Relaxed structures from a DFT study of anatase TiO2 with 2 Sc for Ti and 2 Cl for O in 8 formula units; lowest arrangement found, stress-free

They can include metastable forms, forms that only their symmetry keeps from distorting, and reference structures, such as a clean host or a free molecule. Many lattices were held, and may come from another functional. Learned potentials proposed many of the starting structures, and made any amorphous part.

A crystal, started in the anatase structure (ScTi3O7Cl), loosely relaxed in PBEsol with the lattice free:
{"group": "Cm", "cell": {"a": 9.074, "b": 7.49, "c": 9.39, "beta": 91.88}, "sites": [["Cl", "2a", 0.2503, 0, 0.507], ["Cl", "2a", 0.4975, 0.5, 0.755], ["O", "2a", 0.0204, 0.5, 0.6992], ["O", "2a", 0.0272, 0.5, 0.2743], ["O", "2a", 0.2237, 0.5, 0.9715], ["O", "2a", 0.2435, 0.5, 0.5456], ["O", "2a", 0.267, 0, 0.978], ["O", "2a", 0.4858, 0.5, 0.277], ["O", "4b", 0.0207, 0.2366, 0.0458], ["O", "4b", 0.2478, 0.256, 0.802], ["O", "4b", 0.2758, 0.2414, 0.2026], ["O", "4b", 0.4972, 0.2392, 0.4496], ["Sc", "2a", 0.3081, 0, 0.7657], ["Sc", "2a", 0.464, 0.5, 0.4941], ["Ti", "2a", 0.0477, 0.5, 0.4849], ["Ti", "2a", 0.2182, 0.5, 0.7612], ["Ti", "4b", 0.2118, 0.2449, 0.0101], ["Ti", "4b", 0.4691, 0.2492, 0.2387]]}

A crystal, started in the anatase structure (ScTi3O7Cl), loosely relaxed in PBEsol with the lattice free:
{"group": "Cm", "cell": {"a": 8.896, "b": 7.537, "c": 9.432, "beta": 90.63}, "sites": [["Cl", "2a", 0.0088, 0, 0.7422], ["Cl", "2a", 0.2621, 0.5, 0.5117], ["O", "2a", 0.0157, 0, 0.2704], ["O", "2a", 0.0236, 0.5, 0.7025], ["O", "2a", 0.2197, 0.5, 0.9721], ["O", "2a", 0.2603, 0, 0.9841], ["O", "2a", 0.2827, 0, 0.5425], ["O", "2a", 0.4751, 0, 0.2759], ["O", "4b", 0.0089, 0.2571, 0.4444], ["O", "4b", 0.0128, 0.2414, 0.0448], ["O", "4b", 0.2545, 0.2577, 0.8067], ["O", "4b", 0.2647, 0.2667, 0.2054], ["Sc", "2a", 0.0636, 0, 0.4818], ["Sc", "2a", 0.3057, 0, 0.7661], ["Ti", "2a", 0.2198, 0.5, 0.7699], ["Ti", "2a", 0.4802, 0, 0.4852], ["Ti", "4b", 0.2105, 0.2447, 0.0125], ["Ti", "4b", 0.463, 0.2546, 0.2389]]}

A crystal, started in the anatase structure (ScTi3O7Cl), loosely relaxed in PBEsol with the lattice free:
{"group": "Cm", "cell": {"a": 9.467, "b": 7.404, "c": 9.53, "beta": 93.65}, "sites": [["Cl", "2a", 0.2631, 0.5, 0.4679], ["Cl", "2a", 0.485, 0, 0.2803], ["O", "2a", 0.007, 0, 0.2857], ["O", "2a", 0.0123, 0, 0.7307], ["O", "2a", 0.2384, 0, 0.0229], ["O", "2a", 0.2466, 0, 0.4672], ["O", "2a", 0.2999, 0.5, 0.0243], ["O", "2a", 0.4502, 0, 0.7245], ["O", "4b", 0.0383, 0.2762, 0.9463], ["O", "4b", 0.2448, 0.2677, 0.1953], ["O", "4b", 0.2778, 0.2708, 0.8021], ["O", "4b", 0.4942, 0.2372, 0.559], ["Sc", "2a", 0.0348, 0, 0.5129], ["Sc", "2a", 0.2198, 0, 0.2433], ["Ti", "2a", 0.3211, 0.5, 0.2239], ["Ti", "2a", 0.4342, 0, 0.5229], ["Ti", "4b", 0.2223, 0.2539, 0.987], ["Ti", "4b", 0.4581, 0.2558, 0.7638]]}

A crystal, started in the anatase structure (ScTi3O7Cl), loosely relaxed in PBEsol with the lattice free:
{"group": "Cm", "cell": {"a": 9.008, "b": 7.48, "c": 9.523, "beta": 90.66}, "sites": [["Cl", "2a", 0.2426, 0, 0.5005], ["Cl", "2a", 0.4942, 0, 0.7277], ["O", "2a", 0.0451, 0.5, 0.2751], ["O", "2a", 0.2382, 0, 0.9712], ["O", "2a", 0.2431, 0.5, 0.5476], ["O", "2a", 0.2822, 0.5, 0.9734], ["O", "2a", 0.4816, 0.5, 0.7116], ["O", "2a", 0.4895, 0.5, 0.27], ["O", "4b", 0.0319, 0.2654, 0.0457], ["O", "4b", 0.2403, 0.2605, 0.8016], ["O", "4b", 0.2841, 0.232, 0.2001], ["O", "4b", 0.494, 0.2373, 0.4444], ["Sc", "2a", 0.2062, 0, 0.7574], ["Sc", "2a", 0.4625, 0.5, 0.4904], ["Ti", "2a", 0.0533, 0.5, 0.4754], ["Ti", "2a", 0.2873, 0.5, 0.7662], ["Ti", "4b", 0.2241, 0.251, 0.009], ["Ti", "4b", 0.4768, 0.2486, 0.2366]]}

A crystal, started in the anatase structure (ScTi3O7Cl), loosely relaxed in PBEsol with the lattice free:
{"group": "P-1", "cell": {"a": 5.456, "b": 5.465, "c": 10.212, "alpha": 95.53, "beta": 90.68, "gamma": 91.86}, "sites": [["Cl", "2i", 0.2697, 0.9799, 0.0794], ["O", "2i", 0.0987, 0.3608, 0.3514], ["O", "2i", 0.1351, 0.8738, 0.42], ["O", "2i", 0.1656, 0.389, 0.924], ["O", "2i", 0.2003, 0.8887, 0.7984], ["O", "2i", 0.3457, 0.1899, 0.652], ["O", "2i", 0.3715, 0.5631, 0.1952], ["O", "2i", 0.4018, 0.6617, 0.5746], ["Sc", "2i", 0.0586, 0.3653, 0.1407], ["Ti", "2i", 0.1254, 0.8974, 0.609], ["Ti", "2i", 0.3707, 0.5781, 0.3847], ["Ti", "2i", 0.3739, 0.191, 0.8333]]}

A crystal, started in the anatase structure (2 Cl, 14 O, 2 Sc and 6 Ti atoms), relaxed in PBEsol with the lattice free:
24
Lattice="3.8235 3.7613 0.32 3.8175 -3.7522 0.2366 -0.6257 -0.1086 -12.2192" pbc="T T T"
O 1.512 0.129 -12.041
Ti -0.455 -0.07 -11.839
Ti 3.429 -0.064 -11.555
O 3.274 -1.935 -11.175
O 3.462 1.822 -11.116
O 3.348 -0.077 -9.559
O 6.977 -0.072 -9.293
Ti 3.238 -1.969 -9.179
Ti 3.207 1.787 -9.138
O 1.283 -1.773 -8.944
O 5.105 -2.018 -8.677
O 3.024 -2.145 -7.249
O 3.141 1.592 -7.198
Sc 4.957 -2.243 -6.655
Ti 4.97 1.869 -6.735
O 1.076 -0.347 -6.275
Cl 4.877 -0.11 -5.29
Cl 2.408 -1.749 -3.208
O 2.325 1.73 -2.484
Ti 2.277 0.174 -1.72
Sc 6.107 -0.171 -1.612
O 0.4 -0.104 -1.549
O 4.111 -0.081 -1.276
O 5.962 0.007 0.412

A crystal, started in the anatase structure (2 Cl, 14 O, 2 Sc and 6 Ti atoms), relaxed in r2SCAN+rVV10 with the lattice free:
24
Lattice="3.8374 3.8241 0.3385 3.7836 -3.7725 0.322 -0.8449 -0.0177 -11.4125" pbc="T T T"
Ti -0.649 0 -11.114
Ti 3.244 0.034 -10.782
O 3.045 -1.856 -10.419
O 3.297 1.939 -10.369
O 3.16 0.032 -8.801
O 6.721 0.063 -8.484
Ti 3.012 -1.865 -8.43
Ti 2.996 1.922 -8.418
O 1.047 -1.648 -8.217
O 4.868 -1.951 -7.902
O 2.774 -1.981 -6.505
O 2.913 1.699 -6.472
Ti 4.724 2.05 -5.994
Sc 4.683 -2.163 -5.853
O 0.756 -0.237 -5.532
Cl 4.725 0.035 -4.62
Cl 2.582 -1.819 -3.146
O 2.357 1.696 -2.594
Ti 2.334 0.164 -1.772
O 0.469 -0.182 -1.634
Sc 6.162 -0.217 -1.647
O 4.17 -0.038 -1.304
O 2.171 0.251 0.122
O 5.994 -0.022 0.398

A crystal, started in the anatase structure (2 Cl, 14 O, 2 Sc and 6 Ti atoms), relaxed in LDA with the lattice free:
24
Lattice="3.8046 3.7974 0.3141 3.7519 -3.7445 0.2759 -0.751 -0.0512 -11.15" pbc="T T T"
Ti -0.578 -0.029 -10.877
Ti 3.281 0.008 -10.579
O 3.093 -1.872 -10.226
O 3.332 1.896 -10.166
O 3.205 -0.001 -8.613
Ti 3.068 -1.886 -8.257
O 6.753 0.031 -8.331
Ti 3.057 1.873 -8.232
O 1.126 -1.672 -8.03
O 4.914 -1.952 -7.743
O 2.849 -2.014 -6.342
O 2.992 1.63 -6.298
Ti 4.787 1.997 -5.845
Sc 4.75 -2.177 -5.723
O 0.843 -0.262 -5.381
Cl 4.798 -0.015 -4.49
Cl 2.559 -1.772 -3.127
O 2.283 1.705 -2.6
Ti 2.271 0.176 -1.786
Sc 6.064 -0.194 -1.713
O 0.426 -0.184 -1.647
O 4.099 -0.015 -1.346
O 2.125 0.255 0.094
O 5.918 -0.002 0.32
